Relaxed structures from a DFT study of an adlayer of atomic C on Si/Ti-terminated C54-TiSi2(131) (axes a < b < c)

They can include metastable forms and reference structures, such as a clean host or a free molecule. Learned potentials proposed many of the starting structures, and made any amorphous part.

A slab (CSi48Ti24), relaxed in rev-vdW-DF2 with the first 36 atoms held:
73
Lattice="11.2998 0 0 -0.3276 9.7828 0 0 0 22.5" pbc="T T F"
Ti 2.534 0.134 6.02
Si -0.004 1.211 6
Si 8.731 2.317 6.04
Ti 6.192 3.394 6.02
Si 3.653 4.472 6
Si 1.088 5.578 6.04
Ti 9.849 6.655 6.02
Si 7.311 7.733 6
Si 4.746 8.839 6.04
Si 6.667 0.95 6.576
Si 4.103 2.057 6.615
Ti 1.564 3.134 6.596
Si 10.325 4.211 6.576
Si 7.76 5.317 6.615
Ti 5.221 6.395 6.596
Si 2.682 7.472 6.576
Si 0.117 8.578 6.615
Ti 8.879 9.656 6.596
Si 4.083 0.167 8.302
Si 1.518 1.274 8.342
Ti 10.279 2.351 8.322
Si 7.74 3.428 8.302
Si 5.175 4.535 8.342
Ti 2.636 5.612 8.322
Si 0.098 6.689 8.302
Si 8.832 7.796 8.342
Ti 6.294 8.873 8.322
Si 8.189 1.013 8.918
Ti 5.651 2.09 8.898
Si 3.112 3.168 8.878
Si 0.547 4.274 8.918
Ti 9.308 5.351 8.898
Si 6.769 6.428 8.878
Si 4.204 7.535 8.918
Ti 1.666 8.612 8.898
Si 10.427 9.69 8.878
Si 0.509 2.39 10.627
Si 4.18 5.649 10.616
Si 7.832 8.903 10.605
Si 5.594 0.25 10.676
Ti 3.045 1.32 10.685
Si 9.25 3.512 10.678
Ti 6.703 4.583 10.67
Si 1.605 6.769 10.664
Ti 10.351 7.842 10.651
Ti 9.722 1.039 11.217
Si 7.217 2.148 11.183
Ti 2.083 4.298 11.233
Si 10.874 5.403 11.188
Ti 5.744 7.573 11.232
Si 3.217 8.646 11.159
Si 0.928 0.004 11.256
Si 4.598 3.268 11.301
Si 8.262 6.519 11.284
Si 0.622 7.81 12.805
Ti 7.164 0.271 12.866
Si 4.676 1.298 12.887
Ti 10.787 3.527 12.883
Si 8.333 4.533 12.892
Si 5.663 5.699 12.928
Si 1.963 2.445 12.973
Ti 3.146 6.867 13.017
Si 9.306 8.973 12.972
Si 11.218 1.046 13.516
Si 8.735 2.108 13.539
Ti 6.199 3.264 13.47
Si 3.631 4.264 13.498
Si 1.059 5.388 13.509
Ti 9.857 6.509 13.459
Si 7.34 7.552 13.486
Ti 2.228 9.684 13.55
Si 4.93 8.721 13.655
C 3.351 8.285 14.397

A slab (CSi48Ti24), relaxed in rev-vdW-DF2 with the first 36 atoms held:
73
Lattice="11.2998 0 0 -0.3276 9.7828 0 0 0 22.5" pbc="T T F"
Ti 2.534 0.134 6.02
Si -0.004 1.211 6
Si 8.731 2.317 6.04
Ti 6.192 3.394 6.02
Si 3.653 4.472 6
Si 1.088 5.578 6.04
Ti 9.849 6.655 6.02
Si 7.311 7.733 6
Si 4.746 8.839 6.04
Si 6.667 0.95 6.576
Si 4.103 2.057 6.615
Ti 1.564 3.134 6.596
Si 10.325 4.211 6.576
Si 7.76 5.317 6.615
Ti 5.221 6.395 6.596
Si 2.682 7.472 6.576
Si 0.117 8.578 6.615
Ti 8.879 9.656 6.596
Si 4.083 0.167 8.302
Si 1.518 1.274 8.342
Ti 10.279 2.351 8.322
Si 7.74 3.428 8.302
Si 5.175 4.535 8.342
Ti 2.636 5.612 8.322
Si 0.098 6.689 8.302
Si 8.832 7.796 8.342
Ti 6.294 8.873 8.322
Si 8.189 1.013 8.918
Ti 5.651 2.09 8.898
Si 3.112 3.168 8.878
Si 0.547 4.274 8.918
Ti 9.308 5.351 8.898
Si 6.769 6.428 8.878
Si 4.204 7.535 8.918
Ti 1.666 8.612 8.898
Si 10.427 9.69 8.878
Si 5.643 0.194 10.613
Ti 3.033 1.317 10.643
Si 0.516 2.387 10.626
Ti 6.72 4.569 10.644
Si 4.137 5.705 10.601
Si 7.825 8.904 10.646
Si 9.257 3.51 10.68
Si 1.586 6.792 10.709
Ti 10.352 7.861 10.713
Ti 9.736 1.036 11.216
Si 7.221 2.133 11.208
Si 4.572 3.374 11.181
Ti 2.079 4.309 11.229
Si 10.874 5.408 11.199
Ti 5.748 7.54 11.223
Si 3.252 8.643 11.188
Si 0.958 0.002 11.331
Si 8.256 6.505 11.279
Si 4.659 1.462 12.551
Ti 10.775 3.514 12.891
Si 8.309 4.529 12.918
Si 5.64 5.643 12.899
Ti 3.146 6.761 12.903
Ti 6.961 0.264 12.976
Si 1.972 2.428 12.973
Si 0.718 7.841 12.989
Si 9.238 9.002 13.016
Si 8.713 2.052 13.518
Ti 6.203 3.231 13.463
Si 3.601 4.263 13.512
Si 1.059 5.389 13.519
Ti 9.85 6.533 13.457
Si 7.256 7.517 13.53
Ti 2.507 9.775 13.49
Si 11.229 1.045 13.553
C 4.937 0.347 13.943
Si 4.887 8.305 13.873

A slab (CSi48Ti24), relaxed in rev-vdW-DF2 with the first 36 atoms held:
73
Lattice="11.2998 0 0 -0.3276 9.7828 0 0 0 22.5" pbc="T T F"
Ti 2.534 0.134 6.02
Si -0.004 1.211 6
Si 8.731 2.317 6.04
Ti 6.192 3.394 6.02
Si 3.653 4.472 6
Si 1.088 5.578 6.04
Ti 9.849 6.655 6.02
Si 7.311 7.733 6
Si 4.746 8.839 6.04
Si 6.667 0.95 6.576
Si 4.103 2.057 6.615
Ti 1.564 3.134 6.596
Si 10.325 4.211 6.576
Si 7.76 5.317 6.615
Ti 5.221 6.395 6.596
Si 2.682 7.472 6.576
Si 0.117 8.578 6.615
Ti 8.879 9.656 6.596
Si 4.083 0.167 8.302
Si 1.518 1.274 8.342
Ti 10.279 2.351 8.322
Si 7.74 3.428 8.302
Si 5.175 4.535 8.342
Ti 2.636 5.612 8.322
Si 0.098 6.689 8.302
Si 8.832 7.796 8.342
Ti 6.294 8.873 8.322
Si 8.189 1.013 8.918
Ti 5.651 2.09 8.898
Si 3.112 3.168 8.878
Si 0.547 4.274 8.918
Ti 9.308 5.351 8.898
Si 6.769 6.428 8.878
Si 4.204 7.535 8.918
Ti 1.666 8.612 8.898
Si 10.427 9.69 8.878
Si 0.514 2.391 10.614
Ti 6.708 4.564 10.649
Si 4.188 5.664 10.61
Ti 10.36 7.836 10.647
Si 7.819 8.895 10.641
Si 5.577 0.257 10.689
Ti 3.037 1.325 10.683
Si 9.273 3.511 10.658
Si 1.604 6.772 10.665
Ti 9.739 1.032 11.207
Si 7.245 2.151 11.166
Ti 2.085 4.308 11.206
Si 10.881 5.407 11.175
Si 3.224 8.664 11.206
Si 4.604 3.271 11.252
Si 8.258 6.524 11.264
Si 0.607 9.778 11.274
Ti 5.73 7.583 11.437
Ti 7.102 0.313 12.886
Si 4.625 1.32 12.88
Ti 10.782 3.534 12.87
Si 8.347 4.493 12.859
Si 5.579 5.559 12.925
Ti 3.114 6.73 12.865
Si 0.683 7.798 12.884
Si 9.364 8.951 12.934
Si 1.954 2.482 12.969
Ti 2.498 0.017 13.437
Ti 9.859 6.503 13.439
Si 11.259 1.062 13.49
Si 8.774 2.083 13.515
Ti 6.236 3.2 13.457
Si 3.557 4.279 13.55
Si 1.082 5.357 13.521
Si 7.392 7.181 13.675
Si 4.486 8.688 13.729
C 6.256 8.531 14.008

A slab (C4Si48Ti24), relaxed in rev-vdW-DF2 with the first 36 atoms held:
76
Lattice="11.2998 0 0 -0.3276 9.7828 0 0 0 22.5" pbc="T T F"
Ti 2.534 0.134 6.02
Si -0.004 1.211 6
Si 8.731 2.317 6.04
Ti 6.192 3.394 6.02
Si 3.653 4.472 6
Si 1.088 5.578 6.04
Ti 9.849 6.655 6.02
Si 7.311 7.733 6
Si 4.746 8.839 6.04
Si 6.667 0.95 6.576
Si 4.103 2.057 6.615
Ti 1.564 3.134 6.596
Si 10.325 4.211 6.576
Si 7.76 5.317 6.615
Ti 5.221 6.395 6.596
Si 2.682 7.472 6.576
Si 0.117 8.578 6.615
Ti 8.879 9.656 6.596
Si 4.083 0.167 8.302
Si 1.518 1.274 8.342
Ti 10.279 2.351 8.322
Si 7.74 3.428 8.302
Si 5.175 4.535 8.342
Ti 2.636 5.612 8.322
Si 0.098 6.689 8.302
Si 8.832 7.796 8.342
Ti 6.294 8.873 8.322
Si 8.189 1.013 8.918
Ti 5.651 2.09 8.898
Si 3.112 3.168 8.878
Si 0.547 4.274 8.918
Ti 9.308 5.351 8.898
Si 6.769 6.428 8.878
Si 4.204 7.535 8.918
Ti 1.666 8.612 8.898
Si 10.427 9.69 8.878
Si 0.491 2.435 10.537
Si 5.627 0.21 10.639
Ti 3.053 1.304 10.626
Si 4.153 5.633 10.623
Ti 10.362 7.845 10.627
Si 7.847 8.898 10.59
Si 9.22 3.53 10.697
Ti 6.708 4.577 10.677
Si 1.603 6.759 10.676
Si 0.95 0.013 11.179
Ti 9.755 1.078 11.191
Si 7.206 2.079 11.168
Si 4.644 3.209 11.189
Si 10.86 5.417 11.216
Si 8.275 6.5 11.21
Ti 5.737 7.563 11.243
Si 3.24 8.66 11.199
Ti 2.058 4.311 11.446
Si 1.653 2.105 12.779
Si 0.565 7.806 12.78
Ti 10.764 3.491 12.865
Si 5.618 5.598 12.904
Si 9.538 9.052 12.892
Ti 7.267 0.123 12.952
Si 4.054 1.77 13.03
Si 8.255 4.53 12.992
Ti 3.109 6.818 13.001
Si 8.734 2.139 13.417
Ti 6.186 2.96 13.507
Ti 9.68 6.583 13.453
C 2.391 4.953 13.631
Ti 2.159 9.598 13.557
C 8.213 8.137 13.706
Si 11.076 1.113 13.841
Si 0.703 5.529 13.828
C 5.575 0.991 13.871
Si 3.96 4.187 14.063
Si 6.612 7.429 14.141
Si 4.824 8.983 14.105
C 3.237 8.217 14.43

A slab (C4Si48Ti24), relaxed in rev-vdW-DF2 with the first 36 atoms held:
76
Lattice="11.2998 0 0 -0.3276 9.7828 0 0 0 22.5" pbc="T T F"
Ti 2.534 0.134 6.02
Si -0.004 1.211 6
Si 8.731 2.317 6.04
Ti 6.192 3.394 6.02
Si 3.653 4.472 6
Si 1.088 5.578 6.04
Ti 9.849 6.655 6.02
Si 7.311 7.733 6
Si 4.746 8.839 6.04
Si 6.667 0.95 6.576
Si 4.103 2.057 6.615
Ti 1.564 3.134 6.596
Si 10.325 4.211 6.576
Si 7.76 5.317 6.615
Ti 5.221 6.395 6.596
Si 2.682 7.472 6.576
Si 0.117 8.578 6.615
Ti 8.879 9.656 6.596
Si 4.083 0.167 8.302
Si 1.518 1.274 8.342
Ti 10.279 2.351 8.322
Si 7.74 3.428 8.302
Si 5.175 4.535 8.342
Ti 2.636 5.612 8.322
Si 0.098 6.689 8.302
Si 8.832 7.796 8.342
Ti 6.294 8.873 8.322
Si 8.189 1.013 8.918
Ti 5.651 2.09 8.898
Si 3.112 3.168 8.878
Si 0.547 4.274 8.918
Ti 9.308 5.351 8.898
Si 6.769 6.428 8.878
Si 4.204 7.535 8.918
Ti 1.666 8.612 8.898
Si 10.427 9.69 8.878
Si 0.414 2.409 10.548
Si 5.583 0.23 10.629
Ti 3.047 1.292 10.61
Si 1.66 6.706 10.6
Ti 10.394 7.799 10.626
Si 7.849 8.932 10.608
Si 9.183 3.519 10.713
Ti 6.71 4.612 10.703
Si 4.178 5.635 10.652
Si 0.897 0.078 11.144
Si 7.181 2.15 11.194
Si 4.604 3.231 11.201
Ti 2.072 4.275 11.173
Si 10.904 5.35 11.151
Ti 5.753 7.602 11.241
Si 8.304 6.539 11.265
Si 3.223 8.616 11.254
Ti 9.683 1.051 11.464
Si 0.732 7.956 12.609
Si 1.837 2.277 12.746
Ti 7.062 0.215 12.859
Si 4.661 1.322 12.898
Ti 10.727 3.433 12.869
Si 9.239 8.717 12.918
Si 8.322 4.666 12.983
Si 5.874 5.828 12.999
Ti 3.11 6.565 13.039
Ti 6.045 3.365 13.443
Ti 10.235 6.437 13.474
Si 4.66 8.617 13.488
Ti 2.566 0.064 13.589
Si 0.015 0.651 13.678
Si 8.345 2.254 13.741
Si 7.146 7.695 13.767
Si 1.169 4.891 13.894
C 4.619 4.889 13.885
C 1.129 6.733 13.883
C 10.078 1.915 13.989
C 3.252 1.98 14.12
Si 3.231 3.842 14.3

A slab (C4Si48Ti24), relaxed in rev-vdW-DF2 with the first 36 atoms held:
76
Lattice="11.2998 0 0 -0.3276 9.7828 0 0 0 22.5" pbc="T T F"
Ti 2.534 0.134 6.02
Si -0.004 1.211 6
Si 8.731 2.317 6.04
Ti 6.192 3.394 6.02
Si 3.653 4.472 6
Si 1.088 5.578 6.04
Ti 9.849 6.655 6.02
Si 7.311 7.733 6
Si 4.746 8.839 6.04
Si 6.667 0.95 6.576
Si 4.103 2.057 6.615
Ti 1.564 3.134 6.596
Si 10.325 4.211 6.576
Si 7.76 5.317 6.615
Ti 5.221 6.395 6.596
Si 2.682 7.472 6.576
Si 0.117 8.578 6.615
Ti 8.879 9.656 6.596
Si 4.083 0.167 8.302
Si 1.518 1.274 8.342
Ti 10.279 2.351 8.322
Si 7.74 3.428 8.302
Si 5.175 4.535 8.342
Ti 2.636 5.612 8.322
Si 0.098 6.689 8.302
Si 8.832 7.796 8.342
Ti 6.294 8.873 8.322
Si 8.189 1.013 8.918
Ti 5.651 2.09 8.898
Si 3.112 3.168 8.878
Si 0.547 4.274 8.918
Ti 9.308 5.351 8.898
Si 6.769 6.428 8.878
Si 4.204 7.535 8.918
Ti 1.666 8.612 8.898
Si 10.427 9.69 8.878
Si 0.457 2.424 10.521
Si 5.607 0.224 10.637
Ti 3.078 1.288 10.629
Si 4.157 5.625 10.631
Si 1.619 6.718 10.625
Ti 10.386 7.825 10.625
Si 7.85 8.894 10.606
Si 9.206 3.533 10.701
Ti 6.7 4.597 10.697
Si 0.944 0.067 11.133
Ti 9.73 1.077 11.214
Si 7.209 2.102 11.19
Si 4.609 3.227 11.24
Ti 2.045 4.274 11.233
Si 10.872 5.381 11.216
Si 8.304 6.511 11.246
Ti 5.721 7.592 11.229
Si 3.199 8.593 11.237
Si 1.814 2.234 12.739
Si 0.596 8.018 12.7
Ti 10.76 3.428 12.843
Ti 7.23 0.093 12.922
Si 9.497 9.049 12.869
Si 4.679 1.285 12.996
Si 8.331 4.585 13.014
Si 5.819 5.767 12.955
Ti 3.075 6.545 13.022
Ti 6.1 3.32 13.441
Si 8.62 2.167 13.478
Ti 9.939 6.588 13.502
Si 4.611 8.636 13.507
Ti 2.56 0.025 13.574
Si 11.186 1.069 13.676
C 4.568 4.759 13.769
C 8.331 8.027 13.775
Si 1.078 4.973 13.928
C 1.159 6.811 13.908
C 3.183 1.935 14.141
Si 3.139 3.812 14.271
Si 6.654 7.544 14.254

A slab (C4Si48Ti24), relaxed in rev-vdW-DF2 with the first 36 atoms held:
76
Lattice="11.2998 0 0 -0.3276 9.7828 0 0 0 22.5" pbc="T T F"
Ti 2.534 0.134 6.02
Si -0.004 1.211 6
Si 8.731 2.317 6.04
Ti 6.192 3.394 6.02
Si 3.653 4.472 6
Si 1.088 5.578 6.04
Ti 9.849 6.655 6.02
Si 7.311 7.733 6
Si 4.746 8.839 6.04
Si 6.667 0.95 6.576
Si 4.103 2.057 6.615
Ti 1.564 3.134 6.596
Si 10.325 4.211 6.576
Si 7.76 5.317 6.615
Ti 5.221 6.395 6.596
Si 2.682 7.472 6.576
Si 0.117 8.578 6.615
Ti 8.879 9.656 6.596
Si 4.083 0.167 8.302
Si 1.518 1.274 8.342
Ti 10.279 2.351 8.322
Si 7.74 3.428 8.302
Si 5.175 4.535 8.342
Ti 2.636 5.612 8.322
Si 0.098 6.689 8.302
Si 8.832 7.796 8.342
Ti 6.294 8.873 8.322
Si 8.189 1.013 8.918
Ti 5.651 2.09 8.898
Si 3.112 3.168 8.878
Si 0.547 4.274 8.918
Ti 9.308 5.351 8.898
Si 6.769 6.428 8.878
Si 4.204 7.535 8.918
Ti 1.666 8.612 8.898
Si 10.427 9.69 8.878
Si 0.489 2.378 10.527
Si 9.264 3.484 10.636
Ti 6.712 4.566 10.62
Si 4.172 5.627 10.621
Ti 10.401 7.836 10.64
Si 7.813 8.959 10.588
Si 5.589 0.239 10.652
Ti 3.052 1.303 10.676
Si 1.6 6.741 10.704
Si 8.255 6.628 11.116
Ti 9.739 1.064 11.21
Si 7.234 2.076 11.212
Si 4.654 3.217 11.183
Ti 5.7 7.602 11.23
Si 3.22 8.6 11.226
Si 0.638 9.766 11.248
Ti 2.067 4.273 11.267
Si 10.858 5.405 11.251
Si 8.276 4.754 12.57
Si 1.525 2.275 12.832
Si 9.521 9.02 12.825
Ti 7.217 0.035 12.923
Si 5.799 5.777 12.921
Si 4.753 1.305 13.036
Ti 10.525 3.515 13
Ti 3.187 6.518 12.985
Si 0.682 7.779 12.985
Si 3.429 3.752 13.424
Ti 2.532 0.057 13.512
Ti 6.355 3.339 13.518
Ti 9.73 6.623 13.459
Si 0.917 5.358 13.594
Si 4.584 8.643 13.553
C 8.218 8.097 13.662
Si 8.748 1.8 13.818
Si 11.083 1.018 13.851
C 8.518 3.61 13.942
C 3.129 1.94 13.954
C 4.814 4.716 14.009
Si 6.625 7.521 14.29

A slab (C6Si48Ti24), relaxed in rev-vdW-DF2 with the first 36 atoms held:
78
Lattice="11.2998 0 0 -0.3276 9.7828 0 0 0 22.5" pbc="T T F"
Ti 2.534 0.134 6.02
Si -0.004 1.211 6
Si 8.731 2.317 6.04
Ti 6.192 3.394 6.02
Si 3.653 4.472 6
Si 1.088 5.578 6.04
Ti 9.849 6.655 6.02
Si 7.311 7.733 6
Si 4.746 8.839 6.04
Si 6.667 0.95 6.576
Si 4.103 2.057 6.615
Ti 1.564 3.134 6.596
Si 10.325 4.211 6.576
Si 7.76 5.317 6.615
Ti 5.221 6.395 6.596
Si 2.682 7.472 6.576
Si 0.117 8.578 6.615
Ti 8.879 9.656 6.596
Si 4.083 0.167 8.302
Si 1.518 1.274 8.342
Ti 10.279 2.351 8.322
Si 7.74 3.428 8.302
Si 5.175 4.535 8.342
Ti 2.636 5.612 8.322
Si 0.098 6.689 8.302
Si 8.832 7.796 8.342
Ti 6.294 8.873 8.322
Si 8.189 1.013 8.918
Ti 5.651 2.09 8.898
Si 3.112 3.168 8.878
Si 0.547 4.274 8.918
Ti 9.308 5.351 8.898
Si 6.769 6.428 8.878
Si 4.204 7.535 8.918
Ti 1.666 8.612 8.898
Si 10.427 9.69 8.878
Si 0.479 2.434 10.518
Si 5.642 0.186 10.641
Ti 3.067 1.273 10.622
Ti 10.367 7.871 10.605
Si 7.857 8.894 10.571
Si 9.237 3.545 10.714
Ti 6.709 4.576 10.704
Si 4.16 5.621 10.675
Si 1.597 6.769 10.687
Si 7.238 2.08 11.138
Si 0.956 0.011 11.201
Ti 9.764 1.091 11.152
Si 4.645 3.186 11.213
Si 10.835 5.459 11.172
Si 8.29 6.514 11.184
Si 3.242 8.601 11.22
Ti 2.05 4.3 11.284
Ti 5.747 7.538 11.273
Si 1.613 2.098 12.733
Si 0.57 7.822 12.784
Ti 7.381 0.123 12.931
Ti 10.897 3.658 12.883
Si 9.629 9.099 12.868
Si 4.294 1.497 12.957
Si 8.295 4.584 12.965
Si 5.696 5.607 13.017
Ti 3.038 6.703 13.045
Si 8.791 2.235 13.391
Ti 6.224 2.999 13.525
C 1.828 4.712 13.467
Ti 9.637 6.657 13.479
C 8.29 8.268 13.739
Ti 2.187 9.643 13.665
Si 10.973 1.231 13.839
C 5.783 0.962 13.93
C 2.882 1.943 14.131
C 4.84 4.434 14.107
Si 3.2 3.729 14.181
Si 0.529 5.769 14.156
Si 6.742 7.462 14.184
Si 4.961 8.987 14.21
C 3.347 8.198 14.335

A slab (C6Si48Ti24), relaxed in rev-vdW-DF2 with the first 36 atoms held:
78
Lattice="11.2998 0 0 -0.3276 9.7828 0 0 0 22.5" pbc="T T F"
Ti 2.534 0.134 6.02
Si -0.004 1.211 6
Si 8.731 2.317 6.04
Ti 6.192 3.394 6.02
Si 3.653 4.472 6
Si 1.088 5.578 6.04
Ti 9.849 6.655 6.02
Si 7.311 7.733 6
Si 4.746 8.839 6.04
Si 6.667 0.95 6.576
Si 4.103 2.057 6.615
Ti 1.564 3.134 6.596
Si 10.325 4.211 6.576
Si 7.76 5.317 6.615
Ti 5.221 6.395 6.596
Si 2.682 7.472 6.576
Si 0.117 8.578 6.615
Ti 8.879 9.656 6.596
Si 4.083 0.167 8.302
Si 1.518 1.274 8.342
Ti 10.279 2.351 8.322
Si 7.74 3.428 8.302
Si 5.175 4.535 8.342
Ti 2.636 5.612 8.322
Si 0.098 6.689 8.302
Si 8.832 7.796 8.342
Ti 6.294 8.873 8.322
Si 8.189 1.013 8.918
Ti 5.651 2.09 8.898
Si 3.112 3.168 8.878
Si 0.547 4.274 8.918
Ti 9.308 5.351 8.898
Si 6.769 6.428 8.878
Si 4.204 7.535 8.918
Ti 1.666 8.612 8.898
Si 10.427 9.69 8.878
Si 5.589 0.216 10.646
Si 0.491 2.414 10.579
Si 9.275 3.483 10.634
Si 4.167 5.606 10.646
Ti 10.38 7.844 10.59
Si 7.8 8.955 10.592
Ti 3.064 1.325 10.692
Ti 6.709 4.568 10.661
Si 1.583 6.752 10.662
Si 8.26 6.619 11.104
Si 0.954 0.009 11.192
Ti 9.759 1.066 11.191
Si 7.25 2.064 11.186
Ti 2.049 4.297 11.234
Si 3.215 8.618 11.181
Si 4.646 3.212 11.258
Si 10.837 5.431 11.253
Ti 5.7 7.56 11.251
Si 8.315 4.759 12.579
Si 0.589 7.804 12.748
Si 9.532 9.026 12.794
Si 1.796 2.303 12.878
Ti 7.252 0.043 12.961
Si 4.735 1.312 13.043
Ti 10.675 3.549 13.011
Si 5.711 5.696 12.966
Ti 3.031 6.672 13.024
Ti 6.517 3.23 13.517
C 1.872 4.316 13.48
Ti 9.705 6.635 13.479
Si 4.742 8.661 13.571
Ti 2.246 9.671 13.629
Si 11.201 1.024 13.712
C 8.246 8.174 13.707
Si 8.883 1.779 13.837
C 8.655 3.591 13.912
Si 0.662 5.63 13.975
C 3.213 1.85 14.137
C 4.95 4.461 14.053
Si 3.401 3.646 14.306
Si 6.728 7.448 14.323
C 3.203 8.088 14.374

A slab (C8Si48Ti24), relaxed in rev-vdW-DF2 with the first 36 atoms held:
80
Lattice="11.2998 0 0 -0.3276 9.7828 0 0 0 22.5" pbc="T T F"
Ti 2.534 0.134 6.02
Si -0.004 1.211 6
Si 8.731 2.317 6.04
Ti 6.192 3.394 6.02
Si 3.653 4.472 6
Si 1.088 5.578 6.04
Ti 9.849 6.655 6.02
Si 7.311 7.733 6
Si 4.746 8.839 6.04
Si 6.667 0.95 6.576
Si 4.103 2.057 6.615
Ti 1.564 3.134 6.596
Si 10.325 4.211 6.576
Si 7.76 5.317 6.615
Ti 5.221 6.395 6.596
Si 2.682 7.472 6.576
Si 0.117 8.578 6.615
Ti 8.879 9.656 6.596
Si 4.083 0.167 8.302
Si 1.518 1.274 8.342
Ti 10.279 2.351 8.322
Si 7.74 3.428 8.302
Si 5.175 4.535 8.342
Ti 2.636 5.612 8.322
Si 0.098 6.689 8.302
Si 8.832 7.796 8.342
Ti 6.294 8.873 8.322
Si 8.189 1.013 8.918
Ti 5.651 2.09 8.898
Si 3.112 3.168 8.878
Si 0.547 4.274 8.918
Ti 9.308 5.351 8.898
Si 6.769 6.428 8.878
Si 4.204 7.535 8.918
Ti 1.666 8.612 8.898
Si 10.427 9.69 8.878
Si 0.49 2.399 10.534
Si 5.614 0.224 10.575
Ti 3.019 1.331 10.642
Si 9.237 3.492 10.628
Ti 6.692 4.538 10.601
Si 4.202 5.629 10.645
Ti 10.388 7.772 10.58
Si 1.611 6.764 10.663
Si 7.825 8.96 10.684
Si 8.236 6.494 11.15
Si 4.631 3.207 11.238
Si 10.885 5.366 11.2
Si 3.235 8.721 11.189
Si 0.607 9.771 11.248
Ti 9.771 1.057 11.265
Si 7.249 2.104 11.258
Ti 2.102 4.331 11.309
Ti 5.702 7.592 11.258
Si 9.766 8.862 12.832
Si 4.233 1.475 12.948
Si 1.654 2.349 12.864
Ti 10.608 3.46 12.891
Si 7.729 4.893 12.94
Ti 3.233 6.843 12.878
Si 0.684 7.72 12.875
Ti 7.771 0.368 13.231
Si 7.187 7.374 13.287
C 9.524 1.694 13.39
C 2.724 4.997 13.525
Ti 2.055 9.776 13.536
Si 0.927 5.374 13.577
Ti 9.741 6.428 13.552
C 5.314 7.3 13.572
Si 11.223 0.98 13.748
Ti 6.094 2.888 13.665
C 5.802 0.757 13.773
Si 5.662 5.543 14.046
C 8.484 8.351 14.032
Si 4.499 8.972 13.964
C 9.227 4.544 14.054
C 2.895 1.95 14.261
Si 8.485 2.882 14.364
Si 3.517 3.643 14.456
C 5.17 4.125 14.979

A slab (C8Si48Ti24), relaxed in rev-vdW-DF2 with the first 36 atoms held:
80
Lattice="11.2998 0 0 -0.3276 9.7828 0 0 0 22.5" pbc="T T F"
Ti 2.534 0.134 6.02
Si -0.004 1.211 6
Si 8.731 2.317 6.04
Ti 6.192 3.394 6.02
Si 3.653 4.472 6
Si 1.088 5.578 6.04
Ti 9.849 6.655 6.02
Si 7.311 7.733 6
Si 4.746 8.839 6.04
Si 6.667 0.95 6.576
Si 4.103 2.057 6.615
Ti 1.564 3.134 6.596
Si 10.325 4.211 6.576
Si 7.76 5.317 6.615
Ti 5.221 6.395 6.596
Si 2.682 7.472 6.576
Si 0.117 8.578 6.615
Ti 8.879 9.656 6.596
Si 4.083 0.167 8.302
Si 1.518 1.274 8.342
Ti 10.279 2.351 8.322
Si 7.74 3.428 8.302
Si 5.175 4.535 8.342
Ti 2.636 5.612 8.322
Si 0.098 6.689 8.302
Si 8.832 7.796 8.342
Ti 6.294 8.873 8.322
Si 8.189 1.013 8.918
Ti 5.651 2.09 8.898
Si 3.112 3.168 8.878
Si 0.547 4.274 8.918
Ti 9.308 5.351 8.898
Si 6.769 6.428 8.878
Si 4.204 7.535 8.918
Ti 1.666 8.612 8.898
Si 10.427 9.69 8.878
Si 0.502 2.408 10.519
Si 5.646 0.194 10.574
Ti 3.044 1.312 10.624
Si 9.245 3.508 10.626
Si 4.164 5.638 10.588
Si 1.613 6.767 10.641
Ti 6.664 4.576 10.655
Ti 10.374 7.861 10.737
Si 7.821 8.919 10.675
Si 0.97 0.003 11.165
Ti 9.753 1.08 11.179
Si 7.236 2.126 11.235
Si 4.616 3.198 11.193
Si 10.875 5.375 11.214
Si 8.271 6.466 11.204
Si 3.247 8.7 11.156
Ti 2.1 4.331 11.295
Ti 5.707 7.521 11.276
Si 1.731 2.293 12.789
Si 4.321 1.453 12.897
Ti 10.789 3.419 12.901
Ti 3.172 6.894 12.88
Si 0.663 7.663 12.959
Ti 7.678 0.293 13.144
Si 7.718 4.886 13.063
Si 5.074 5.273 13.124
Si 9.813 9.146 13.146
C 9.735 1.348 13.337
Ti 6.149 2.933 13.531
C 3.067 4.898 13.5
Ti 9.736 6.356 13.547
Si 7.177 7.172 13.512
Ti 2.09 9.695 13.504
Si 1.162 5.309 13.621
C 5.344 7.164 13.56
C 5.79 0.672 13.753
C 9.312 4.353 13.918
Si 4.569 8.842 13.915
C 8.426 8.334 13.982
Si 8.56 2.655 14.082
C 0.183 9.231 14.062
C 2.922 1.818 14.171
Si 0.088 1.26 14.371
Si 3.785 3.425 14.464
